Relaxed structures from a DFT study of the As vacancy at the As core of the 30° Shockley partial in GaAs (F-43m)

They can include metastable forms and reference structures, such as a clean host or a free molecule. Learned potentials proposed many of the starting structures, and made any amorphous part.

The defect in the dipole's cell (As287Ga288, charge -1), relaxed in r2SCAN:
575
Lattice="21.4436 -19.6645 0.9696 20.3312 19.6645 -0.8532 0 0 16.0337" pbc="T T T"
As 12.495 9.386 -0.363
Ga 28.731 10.271 -0.294
As 17.181 6.115 -0.187
As 24.154 6.133 -0.153
Ga 19.504 6.933 -0.154
Ga 26.459 6.959 -0.207
As 19.49 9.389 -0.164
As 26.437 9.415 -0.209
Ga 14.827 10.201 -0.235
Ga 21.809 10.211 -0.158
As 14.857 12.666 -0.206
Ga 24.134 13.492 -0.152
Ga 24.213 3.678 -0.1
As 21.821 12.665 -0.121
Ga 17.189 13.481 -0.13
As 24.173 15.941 -0.073
As 17.255 15.939 -0.042
Ga 19.588 16.774 -0.013
As 12.793 -0.478 0.083
Ga 26.862 -2.858 0.235
Ga 12.971 -2.904 0.293
As 29.298 -6.945 0.402
Ga 10.706 -6.131 0.414
As 10.684 -3.695 0.389
As 31.645 -3.589 0.395
Ga 31.626 -6.073 0.495
As 8.408 -6.954 0.598
Ga 6.149 -2.886 0.711
Ga 34.002 -2.809 0.863
As 6.126 -0.437 1.039
Ga 3.888 0.437 0.988
As 41.224 -0.426 1.111
Ga 38.934 0.409 1.166
As 4.217 2.878 1.222
As 34.162 -0.365 1.281
Ga 6.593 3.643 1.314
As 6.645 6.114 1.379
Ga 34.486 3.754 1.504
As 34.524 6.197 1.531
Ga 8.993 6.898 1.553
Ga 11.331 10.239 1.615
As 9.37 -0.528 1.7
As 11.412 2.774 1.704
As 32.187 3 1.673
As 13.682 6.113 1.721
Ga 29.907 7.019 1.667
As 29.89 9.461 1.687
Ga 13.715 3.65 1.8
Ga 27.676 3.689 1.847
As 27.622 6.148 1.788
Ga 16.008 6.933 1.804
As 16.001 9.393 1.784
As 22.963 9.392 1.843
Ga 18.326 10.209 1.838
Ga 25.273 10.215 1.806
As 25.271 12.664 1.839
As 18.413 2.85 1.901
As 25.379 2.861 1.907
Ga 20.728 3.665 1.914
As 20.673 6.119 1.859
Ga 22.986 6.939 1.852
As 18.346 12.666 1.876
Ga 20.669 13.487 1.894
As 23.215 -0.419 2.041
As 30.043 -0.407 1.955
Ga 18.522 0.399 2.041
Ga 25.515 0.406 2.006
As 20.722 15.943 1.981
Ga 23.044 16.777 1.961
As 16.212 -0.421 2.062
Ga 11.579 0.32 2.061
As 18.729 -16.791 2.211
Ga 21.041 -15.959 2.183
As 21.044 -3.686 2.18
Ga 16.395 -2.867 2.2
Ga 23.355 -2.871 2.186
As 21.108 -13.504 2.254
Ga 16.498 -12.666 2.309
Ga 23.429 -12.687 2.268
As 16.503 -10.217 2.326
As 23.453 -10.23 2.29
Ga 18.812 -9.405 2.286
Ga 25.78 -9.421 2.336
As 18.792 -6.953 2.263
As 25.772 -6.962 2.305
Ga 14.153 -6.147 2.337
Ga 21.102 -6.138 2.252
As 14.113 -3.705 2.296
As 28.055 -3.682 2.282
Ga 30.375 -2.821 2.32
Ga 11.863 -9.377 2.438
As 11.836 -6.922 2.438
Ga 28.098 -6.14 2.377
Ga 9.525 -2.838 2.396
Ga 32.17 0.659 2.377
As 30.454 -10.281 2.482
As 32.796 -6.944 2.535
Ga 7.242 -6.17 2.623
As 7.262 -3.737 2.684
Ga 35.138 -6.156 2.757
As 35.193 -3.696 2.845
Ga 37.55 -2.892 2.941
As 2.823 -0.422 3.007
Ga 7.545 0.403 2.962
Ga 0.542 0.418 3.052
As 37.789 -0.437 3.153
Ga 35.506 0.369 3.247
As 7.778 2.841 3.333
As 35.613 2.859 3.458
Ga 33.372 7.014 3.547
Ga 10.159 3.582 3.618
As 10.165 6.068 3.602
Ga 31.08 3.857 3.686
As 31.046 6.274 3.675
Ga 12.493 6.924 3.699
As 12.497 9.401 3.65
Ga 28.737 10.239 3.718
As 14.917 2.842 3.841
As 28.838 2.868 3.839
As 17.185 6.119 3.824
Ga 26.461 6.955 3.799
As 19.49 9.39 3.845
As 26.433 9.406 3.798
Ga 14.829 10.216 3.776
As 14.851 12.68 3.807
As 21.908 2.852 3.928
Ga 17.239 3.663 3.89
Ga 24.211 3.671 3.905
As 24.155 6.126 3.853
Ga 19.506 6.934 3.857
Ga 21.807 10.209 3.852
As 21.819 12.666 3.889
Ga 17.185 13.486 3.883
Ga 24.133 13.489 3.861
As 24.177 15.946 3.944
As 19.742 -0.419 4.037
Ga 22.041 0.4 4.029
Ga 28.912 0.385 3.978
As 17.24 15.943 3.978
Ga 19.57 16.773 4.001
As 26.627 -0.421 4.053
Ga 15.024 0.392 4.062
As 22.181 -16.784 4.182
Ga 17.577 -15.965 4.232
Ga 24.511 -15.953 4.2
As 17.578 -3.69 4.197
As 24.535 -3.694 4.214
Ga 19.875 -2.869 4.173
Ga 26.851 -2.867 4.25
As 12.707 -0.44 4.155
As 17.64 -13.507 4.295
As 24.586 -13.499 4.277
Ga 19.951 -12.685 4.265
Ga 26.924 -12.699 4.341
As 19.969 -10.229 4.287
Ga 15.349 -9.409 4.34
Ga 22.285 -9.412 4.289
As 15.328 -6.966 4.321
As 22.271 -6.958 4.265
Ga 17.63 -6.141 4.265
Ga 24.591 -6.148 4.293
Ga 12.925 -2.881 4.284
As 13.038 -10.211 4.409
As 26.956 -10.234 4.353
As 29.304 -6.942 4.407
As 31.663 -3.586 4.4
Ga 29.292 -9.42 4.459
Ga 10.67 -6.108 4.464
Ga 31.634 -6.072 4.5
As 10.616 -3.641 4.458
As 8.388 -6.983 4.605
Ga 6.164 -2.903 4.733
Ga 34.044 -2.845 4.856
As 6.347 -0.439 4.928
Ga 32.253 0.655 4.862
Ga 4.055 0.424 4.988
As 41.151 -0.426 5.148
Ga 38.864 0.413 5.212
As 4.238 2.882 5.225
As 34.377 -0.429 5.277
Ga 6.587 3.695 5.304
As 6.643 6.15 5.391
Ga 34.506 3.762 5.48
As 34.529 6.205 5.532
As 32.223 2.983 5.636
Ga 8.991 6.926 5.567
Ga 11.333 10.252 5.627
As 11.378 2.778 5.718
As 13.675 6.106 5.734
Ga 29.9 7.014 5.708
As 29.89 9.449 5.711
Ga 13.715 3.639 5.811
Ga 27.665 3.688 5.827
As 27.614 6.144 5.798
Ga 16.005 6.93 5.813
As 15.998 9.39 5.791
Ga 18.325 10.205 5.847
Ga 25.271 10.203 5.815
As 30.241 -0.349 5.948
As 18.433 2.853 5.91
As 25.369 2.857 5.917
Ga 20.742 3.668 5.924
As 20.679 6.121 5.867
Ga 22.991 6.936 5.858
As 22.961 9.388 5.852
As 18.346 12.662 5.883
As 25.262 12.651 5.854
Ga 20.666 13.485 5.902
As 16.297 -0.426 6.032
Ga 18.585 0.402 6.026
Ga 25.475 0.402 6.041
As 20.719 15.941 5.985
Ga 23.034 16.78 5.966
As 23.185 -0.424 6.062
As 18.712 -16.787 6.224
Ga 21.029 -15.956 6.196
As 21.045 -3.689 6.191
Ga 16.411 -2.877 6.19
Ga 23.353 -2.874 6.197
Ga 11.621 0.366 6.236
As 21.102 -13.501 6.265
Ga 16.504 -12.669 6.314
Ga 23.423 -12.678 6.279
As 16.507 -10.223 6.334
As 23.453 -10.222 6.299
Ga 18.814 -9.407 6.295
Ga 25.782 -9.412 6.346
As 18.793 -6.956 6.272
As 25.78 -6.952 6.313
Ga 14.164 -6.164 6.327
Ga 21.103 -6.141 6.261
As 14.124 -3.717 6.254
As 28.078 -3.662 6.287
Ga 30.403 -2.784 6.318
Ga 11.877 -9.433 6.427
As 11.865 -6.996 6.409
Ga 28.11 -6.127 6.384
As 30.455 -10.261 6.495
As 32.795 -6.935 6.548
Ga 7.235 -6.206 6.636
Ga 9.532 -3.002 6.593
As 7.231 -3.769 6.723
Ga 35.135 -6.149 6.779
As 35.181 -3.688 6.882
Ga 37.533 -2.878 6.965
As 2.853 -0.417 6.959
Ga 0.571 0.42 7.02
Ga 7.335 0.43 7.017
As 37.708 -0.417 7.214
As 9.512 -0.614 7.253
Ga 35.411 0.448 7.338
As 7.755 2.852 7.319
As 35.595 2.908 7.479
Ga 10.155 3.589 7.648
As 10.156 6.072 7.611
Ga 33.37 6.999 7.561
Ga 31.08 3.736 7.675
As 31.066 6.188 7.678
Ga 12.489 6.925 7.711
As 12.497 9.401 7.659
Ga 28.726 10.233 7.73
As 14.943 2.844 7.846
As 28.809 2.889 7.839
As 17.193 6.128 7.832
Ga 26.455 6.942 7.812
As 26.428 9.393 7.809
Ga 14.832 10.211 7.786
As 14.86 12.673 7.814
Ga 28.995 0.443 7.912
As 21.908 2.851 7.943
Ga 17.254 3.675 7.895
Ga 24.212 3.672 7.918
As 24.149 6.124 7.865
Ga 19.513 6.939 7.866
As 19.491 9.393 7.855
Ga 21.807 10.208 7.862
As 21.812 12.663 7.9
Ga 17.193 13.486 7.89
Ga 24.123 13.48 7.874
As 26.694 -0.41 8.03
Ga 15.213 0.402 8.045
As 17.258 15.943 7.979
As 24.147 15.934 7.952
Ga 19.591 16.776 8.012
As 12.971 -0.469 8.118
As 19.726 -0.419 8.066
Ga 22.023 0.397 8.054
As 22.185 -16.783 8.184
Ga 24.513 -15.952 8.199
As 17.577 -3.693 8.201
As 24.543 -3.687 8.222
Ga 19.874 -2.87 8.18
Ga 17.577 -15.959 8.251
As 17.637 -13.502 8.309
As 24.586 -13.497 8.281
Ga 19.95 -12.683 8.278
As 19.971 -10.227 8.298
Ga 15.343 -9.42 8.347
Ga 22.287 -9.41 8.301
As 15.325 -6.974 8.326
As 22.275 -6.955 8.275
Ga 17.627 -6.145 8.274
Ga 24.596 -6.144 8.302
Ga 13 -2.929 8.273
Ga 26.861 -2.859 8.251
Ga 26.92 -12.688 8.355
As 13.03 -10.219 8.432
As 26.953 -10.227 8.368
As 29.299 -6.94 8.421
As 31.646 -3.586 8.413
Ga 29.29 -9.416 8.475
Ga 10.739 -6.302 8.464
Ga 31.628 -6.07 8.514
As 10.766 -3.896 8.454
As 8.399 -7.001 8.614
Ga 6.115 -2.906 8.755
Ga 34.003 -2.807 8.881
As 6.147 -0.435 8.953
Ga 3.912 0.442 9.017
As 41.228 -0.425 9.147
Ga 38.937 0.41 9.194
As 4.218 2.886 9.234
As 34.161 -0.363 9.299
Ga 6.58 3.684 9.307
As 6.638 6.14 9.402
Ga 34.485 3.755 9.523
As 34.522 6.198 9.551
Ga 8.989 6.909 9.587
Ga 11.331 10.243 9.639
As 11.422 2.789 9.713
As 32.186 3 9.692
As 13.687 6.118 9.74
Ga 29.906 7.01 9.691
As 29.892 9.449 9.714
As 9.602 -0.633 9.779
Ga 13.734 3.657 9.812
As 27.62 6.143 9.809
Ga 16.012 6.937 9.821
As 16.003 9.396 9.803
Ga 25.275 10.212 9.823
As 18.424 2.852 9.925
As 25.378 2.858 9.927
Ga 20.736 3.669 9.935
Ga 27.675 3.685 9.867
As 20.677 6.123 9.879
Ga 22.99 6.94 9.871
As 22.965 9.393 9.862
Ga 18.329 10.211 9.858
As 18.349 12.669 9.897
As 25.276 12.662 9.858
Ga 20.672 13.489 9.919
As 30.04 -0.406 9.972
Ga 25.514 0.404 10.025
As 20.729 15.946 10.007
Ga 23.052 16.778 9.993
As 16.287 -0.428 10.101
As 23.213 -0.42 10.062
Ga 11.795 0.367 10.067
Ga 18.576 0.402 10.07
As 18.727 -16.789 10.232
Ga 21.04 -15.959 10.204
As 21.045 -3.686 10.2
Ga 16.431 -2.879 10.204
Ga 23.356 -2.872 10.205
As 21.106 -13.503 10.275
Ga 16.497 -12.668 10.328
Ga 23.427 -12.686 10.29
As 16.503 -10.22 10.346
As 23.451 -10.229 10.311
Ga 18.812 -9.406 10.304
As 18.793 -6.955 10.281
As 25.771 -6.961 10.327
Ga 14.174 -6.178 10.34
Ga 21.103 -6.138 10.269
As 14.157 -3.736 10.267
As 28.053 -3.68 10.301
Ga 30.374 -2.821 10.338
Ga 25.778 -9.419 10.362
Ga 28.096 -6.138 10.397
Ga 9.593 -3.024 10.399
Ga 32.168 0.659 10.394
As 30.453 -10.273 10.508
Ga 11.881 -9.436 10.47
As 11.875 -7 10.485
As 32.796 -6.942 10.555
Ga 7.25 -6.185 10.637
As 7.274 -3.745 10.7
Ga 35.138 -6.155 10.777
Ga 7.536 0.407 10.817
As 35.192 -3.695 10.864
Ga 37.549 -2.893 10.961
As 2.865 -0.423 11.037
Ga 0.57 0.417 11.083
As 37.784 -0.438 11.174
Ga 35.503 0.37 11.266
As 7.801 2.823 11.291
As 35.612 2.86 11.478
As 10.166 6.032 11.62
Ga 33.376 7.006 11.578
Ga 10.182 3.53 11.677
Ga 31.08 3.856 11.707
As 31.048 6.271 11.697
Ga 12.485 6.904 11.723
As 12.495 9.385 11.669
Ga 28.74 10.255 11.741
As 17.183 6.116 11.842
Ga 26.464 6.963 11.819
As 26.44 9.417 11.817
Ga 14.824 10.207 11.796
As 14.849 12.673 11.826
As 14.91 2.829 11.858
As 21.912 2.855 11.949
As 28.838 2.867 11.859
Ga 17.233 3.661 11.911
Ga 24.214 3.676 11.925
As 24.16 6.132 11.872
Ga 19.506 6.936 11.877
As 19.494 9.392 11.864
Ga 21.814 10.216 11.873
As 21.834 12.673 11.91
Ga 17.182 13.482 11.903
Ga 24.152 13.5 11.886
Ga 28.91 0.385 11.997
As 17.239 15.94 11.997
As 24.215 15.957 11.964
Ga 19.57 16.771 12.022
As 19.753 -0.417 12.078
As 26.625 -0.421 12.073
Ga 15.068 0.386 12.077
Ga 22.049 0.402 12.057
As 22.187 -16.784 12.202
Ga 24.518 -15.959 12.217
As 17.579 -3.691 12.222
As 24.532 -3.692 12.235
Ga 12.975 -2.913 12.23
Ga 19.877 -2.869 12.195
As 12.773 -0.473 12.157
Ga 17.575 -15.963 12.252
As 17.638 -13.504 12.316
As 24.587 -13.503 12.298
Ga 19.948 -12.683 12.285
As 19.966 -10.227 12.308
Ga 22.283 -9.411 12.309
As 15.331 -6.962 12.347
As 22.268 -6.956 12.285
Ga 17.633 -6.141 12.286
Ga 24.588 -6.146 12.314
Ga 26.849 -2.866 12.269
Ga 26.926 -12.707 12.374
As 26.956 -10.24 12.381
Ga 15.35 -9.407 12.362
As 29.301 -6.941 12.428
As 31.66 -3.586 12.418
As 13.046 -10.223 12.453
Ga 29.29 -9.418 12.483
Ga 10.696 -6.132 12.479
Ga 31.632 -6.072 12.52
As 10.682 -3.673 12.464
As 8.403 -6.96 12.628
Ga 6.215 -2.902 12.78
Ga 34.041 -2.846 12.874
As 6.508 -0.445 12.929
Ga 32.251 0.654 12.879
Ga 4.141 0.409 13.013
As 41.152 -0.428 13.161
Ga 38.865 0.414 13.227
As 4.257 2.868 13.239
As 34.373 -0.43 13.295
Ga 6.618 3.626 13.312
As 6.66 6.1 13.41
Ga 34.507 3.76 13.502
As 34.531 6.202 13.56
Ga 8.999 6.904 13.581
Ga 11.33 10.243 13.643
As 11.291 2.519 13.731
As 32.224 2.981 13.655
As 13.638 6.024 13.748
Ga 29.902 7.024 13.727
As 29.893 9.462 13.732
Ga 13.625 3.519 13.826
Ga 27.667 3.693 13.845
As 27.617 6.15 13.816
Ga 15.972 6.887 13.828
As 15.984 9.36 13.808
Ga 25.304 10.259 13.833
As 18.428 2.855 13.93
As 25.372 2.86 13.935
Ga 20.741 3.675 13.942
As 20.687 6.131 13.885
Ga 23.002 6.957 13.875
As 22.988 9.417 13.869
Ga 18.314 10.189 13.863
As 18.343 12.651 13.899
As 25.334 12.727 13.87
Ga 20.666 13.48 13.919
As 30.24 -0.35 13.966
As 20.726 15.938 13.999
Ga 23.047 16.773 13.981
As 16.274 -0.427 14.074
As 23.188 -0.422 14.089
Ga 11.273 -0.114 14.141
Ga 18.567 0.403 14.057
Ga 25.478 0.405 14.063
As 18.715 -16.787 14.242
Ga 21.033 -15.957 14.214
As 21.04 -3.687 14.215
Ga 16.394 -2.879 14.211
Ga 23.35 -2.872 14.218
As 21.102 -13.501 14.282
Ga 16.503 -12.663 14.335
Ga 23.423 -12.68 14.297
As 23.453 -10.224 14.317
Ga 18.812 -9.402 14.316
As 18.789 -6.951 14.297
As 25.779 -6.954 14.333
Ga 14.164 -6.137 14.347
Ga 21.099 -6.139 14.282
As 14.104 -3.694 14.282
As 28.077 -3.662 14.305
Ga 30.402 -2.785 14.336
As 16.504 -10.215 14.36
Ga 25.782 -9.415 14.367
As 11.865 -6.964 14.45
Ga 28.108 -6.126 14.403
As 30.454 -10.278 14.511
Ga 11.876 -9.407 14.459
Ga 9.774 -2.43 14.463
As 32.792 -6.942 14.564
Ga 7.321 -6.053 14.658
As 7.451 -3.565 14.739
Ga 35.132 -6.153 14.795
As 35.177 -3.692 14.898
Ga 37.529 -2.881 14.98
As 2.871 -0.423 14.954
Ga 0.583 0.42 15.021
As 37.704 -0.42 15.225
Ga 7.327 0.396 15.162
Ga 35.409 0.445 15.353
As 7.808 2.799 15.353
As 35.597 2.905 15.497
Ga 10.206 3.54 15.647
As 10.163 6.035 15.616
Ga 33.368 7.011 15.582
Ga 31.082 3.739 15.692
As 31.068 6.193 15.693
Ga 12.486 6.905 15.718
Ga 28.998 0.445 15.93
As 14.907 2.826 15.861
As 28.811 2.891 15.856
Ga 17.226 3.66 15.907
As 26.698 -0.408 16.048
Ga 15.065 0.381 16.039
As 21.908 2.854 15.959
As 19.713 -0.417 16.09
Ga 22.015 0.4 16.074
As 22.195 -16.784 16.198
Ga 24.527 -15.958 16.217
As 17.556 -3.684 16.231
As 24.543 -3.686 16.239
Ga 19.858 -2.868 16.202
Ga 17.577 -15.958 16.266
As 17.638 -13.501 16.326
As 24.591 -13.503 16.293
Ga 19.95 -12.682 16.294
As 19.971 -10.226 16.315
Ga 22.287 -9.41 16.317
As 22.275 -6.955 16.292
Ga 17.617 -6.136 16.298
Ga 24.595 -6.142 16.318
Ga 26.931 -12.713 16.366
As 26.957 -10.244 16.38
Ga 15.338 -9.4 16.369
As 15.312 -6.952 16.354
As 13.026 -10.203 16.457
Ga 29.29 -9.423 16.486
